Relaxed point defects in Ti2V2C3 (C2/m)

Each is one defect in a periodic cell, named by the atoms that it adds and removes. Nearby atoms may have rearranged, and its site needn't be the most stable one. Unless it was free, the lattice is the bulk crystal's, which may come from another functional.

As in place of one C atom (AsC29Ti20V20), relaxed in r2SCAN:
70
Lattice="-3.7984 7.5525 -4.9564 -3.7984 -7.5525 -4.9564 -10.0649 0 0.0158" pbc="T T T"
Ti -13.965 0.002 -9.245
C -15.389 -1.53 -8.62
C -10.446 0.002 -8.63
C -15.389 1.534 -8.62
V -11.67 -1.51 -8.141
V -11.67 1.514 -8.141
V -6.445 0.002 -8.013
V -14.867 -4.527 -6.686
V -9.819 -3.006 -6.699
V -14.822 -1.534 -6.673
V -9.837 0.002 -6.702
V -14.822 1.538 -6.673
V -9.819 3.01 -6.699
V -14.867 4.531 -6.687
C -11.006 -4.496 -6.22
C -6.015 -3.018 -6.222
C -11.054 -1.506 -6.215
C -5.964 0.002 -6.153
C -11.054 1.51 -6.215
C -6.015 3.022 -6.222
C -11.006 4.499 -6.22
Ti -12.351 -5.915 -5.637
Ti -7.483 -4.509 -5.621
Ti -12.492 -3.013 -5.604
Ti -7.448 -1.502 -5.597
Ti -12.506 0.002 -5.621
Ti -7.448 1.506 -5.597
Ti -12.492 3.017 -5.604
Ti -7.483 4.513 -5.621
Ti -12.351 5.919 -5.637
As -13.86 -7.551 -4.94
C -8.827 -6.03 -4.947
C -13.86 -4.522 -4.939
C -8.827 -2.993 -4.947
C -13.86 -1.516 -4.94
C -8.827 0.002 -4.947
C -13.859 1.52 -4.939
C -8.827 2.997 -4.947
C -13.86 4.526 -4.939
C -8.827 6.034 -4.947
Ti -5.303 -5.915 -4.258
Ti -10.172 -4.509 -4.273
Ti -5.163 -3.013 -4.291
Ti -10.206 -1.502 -4.297
Ti -5.149 0.002 -4.274
Ti -10.206 1.506 -4.297
Ti -5.163 3.017 -4.291
Ti -10.172 4.513 -4.273
Ti -5.304 5.919 -4.258
C -6.648 -4.496 -3.675
C -11.64 -3.018 -3.672
C -6.6 -1.506 -3.679
C -11.691 0.002 -3.741
C -6.6 1.51 -3.679
C -11.64 3.022 -3.672
C -6.648 4.5 -3.675
V -2.788 -4.527 -3.208
V -7.836 -3.006 -3.195
V -2.833 -1.535 -3.222
V -7.817 0.002 -3.192
V -2.833 1.539 -3.222
V -7.836 3.01 -3.195
V -2.788 4.531 -3.208
V -11.21 0.002 -1.882
V -5.984 -1.51 -1.754
V -5.984 1.514 -1.754
C -2.266 -1.53 -1.275
C -7.208 0.002 -1.264
C -2.266 1.534 -1.275
Ti -3.689 0.002 -0.649
